Relaxed point defects in W8C7 (P-6m2)

Each is one defect in a periodic cell, named by the atoms that it adds and removes. Nearby atoms may have rearranged, and its site needn't be the most stable one. Unless it was free, the lattice is the bulk crystal's, which may come from another functional.

One interstitial H atom (C21HW24), relaxed in r2SCAN with the lattice free:
46
Lattice="2.8938 5.0122 11.4271 0 0 17.1406 2.8938 -5.0122 -22.8542" pbc="T T T"
W 2.895 -3.379 -15.677
C 4.321 -2.531 -14.266
W 2.895 -3.372 -12.862
W 2.894 -3.372 -9.957
W 4.341 -0.872 -9.958
C 1.468 -2.531 -8.552
C 4.323 -2.534 -8.549
W 2.894 -3.379 -7.142
W 4.341 -0.872 -7.147
C 2.901 -0.047 -5.695
W 2.894 -3.377 -4.244
W 1.452 -0.874 -4.243
W 4.343 -0.871 -4.25
C 1.464 -2.531 -2.835
C 4.325 -2.531 -2.843
C 2.894 -0.06 -2.839
W 2.895 -3.377 -1.434
W 1.446 -0.871 -1.428
W 4.336 -0.874 -1.435
C 2.888 -0.047 0.018
C 4.347 2.48 0.018
W 2.896 1.634 1.433
W 1.448 -0.872 1.469
W 4.337 -0.875 1.47
C 1.466 -2.534 2.871
C 2.896 -0.056 2.878
W 1.448 -0.872 4.28
W 4.343 -0.871 4.285
W 2.895 1.636 4.317
C 2.894 -0.045 5.731
C 1.435 2.47 5.732
C 4.354 2.47 5.731
W 2.894 1.636 7.146
W 1.446 -0.871 7.177
C 2.893 -0.056 8.584
W 1.452 -0.875 9.992
W 2.892 1.634 10.03
C 1.442 2.48 11.445
C 4.349 2.474 11.445
W 2.893 1.633 12.86
C 2.894 4.976 14.302
W 2.896 1.633 15.744
C 1.44 2.474 17.159
C 2.894 4.976 20.013
H 2.894 4.976 22.872
C 2.894 4.976 25.731
